Relaxed structures: Fm-3m Au(111) on P42/mnm TaO2(100)

4 cells of Au(111) on 2 of TaO2(100), with [1-10] along [001]; the film is strained by −1.7% and −1.9% in the plane and +2.5% along its normal. The learned potential PET-MAD placed the film on the substrate, for up to three pairs of terminations. DFT then relaxed up to 6 Å on each side of the interface, with the rest of the substrate held and the rest of the film rigid, and the same atoms of each slab alone.

The interface (Au20O20Ta10), relaxed in r2SCAN+rVV10:
50
Lattice="-5.7068 0 0 -2.8534 -4.948 0 0 0 38.4" pbc="T T F"
O -7.13 -4.563 7.216
O -4.277 -4.563 7.216
Ta -5.702 -0.053 8.452
Ta -2.848 -0.053 8.452
O -4.277 -1.332 9.145
O -1.424 -1.332 9.145
O -5.711 -3.665 9.803
O -2.858 -3.665 9.803
Ta -7.134 -2.494 10.829
Ta -4.281 -2.494 10.829
O -5.711 -1.332 11.798
O -2.858 -1.332 11.798
O -7.136 -3.845 12.25
O -4.283 -3.845 12.25
Ta -2.853 0 13.295
Ta 0 0 13.295
O -4.272 -1.119 14.221
O -1.437 -1.117 14.222
O -5.711 -3.479 14.55
O -2.855 -3.577 14.796
Ta -7.022 -2.481 15.816
Ta -4.394 -2.482 15.816
O -5.707 -1.195 16.499
O -2.854 -1.142 16.47
O -7.296 -3.41 17.585
O -4.119 -3.408 17.588
Ta -5.707 -4.688 17.714
O -4.242 -0.584 18.811
O -1.464 -0.585 18.81
Ta -2.854 -4.357 18.91
Au -7.135 -3.302 21.112
Au -4.268 -3.297 21.112
Au -5.709 -0.865 21.467
Au -2.851 -0.821 21.475
Au -5.695 -2.581 23.749
Au -2.842 -2.563 23.784
Au -4.276 -0.075 23.842
Au -1.419 -0.076 23.85
Au -5.711 -4.231 26.223
Au -2.858 -4.231 26.223
Au -4.285 -1.757 26.223
Au -1.431 -1.757 26.223
Au -7.136 -3.409 28.66
Au -4.283 -3.409 28.66
Au -5.71 -0.935 28.66
Au -2.856 -0.935 28.66
Au -5.708 -2.58 31.158
Au -2.855 -2.58 31.158
Au -4.281 -0.106 31.158
Au -1.428 -0.106 31.158

The strained slab of Fm-3m Au(111) alone (Au20), relaxed in r2SCAN+rVV10:
20
Lattice="-5.7068 0 0 -2.8534 -4.948 0 0 0 23.04" pbc="T T F"
Au -7.153 -3.413 6.688
Au -4.3 -3.413 6.688
Au -5.727 -0.939 6.688
Au -2.873 -0.939 6.688
Au -5.701 -2.568 9.124
Au -2.847 -2.568 9.124
Au -4.274 -0.094 9.124
Au -1.421 -0.095 9.124
Au -5.679 -4.205 11.522
Au -2.826 -4.205 11.522
Au -4.253 -1.731 11.522
Au -1.399 -1.731 11.522
Au -7.105 -3.383 13.959
Au -4.251 -3.383 13.959
Au -5.678 -0.909 13.959
Au -2.825 -0.909 13.959
Au -5.676 -2.555 16.458
Au -2.823 -2.555 16.458
Au -4.249 -0.081 16.458
Au -1.396 -0.081 16.458
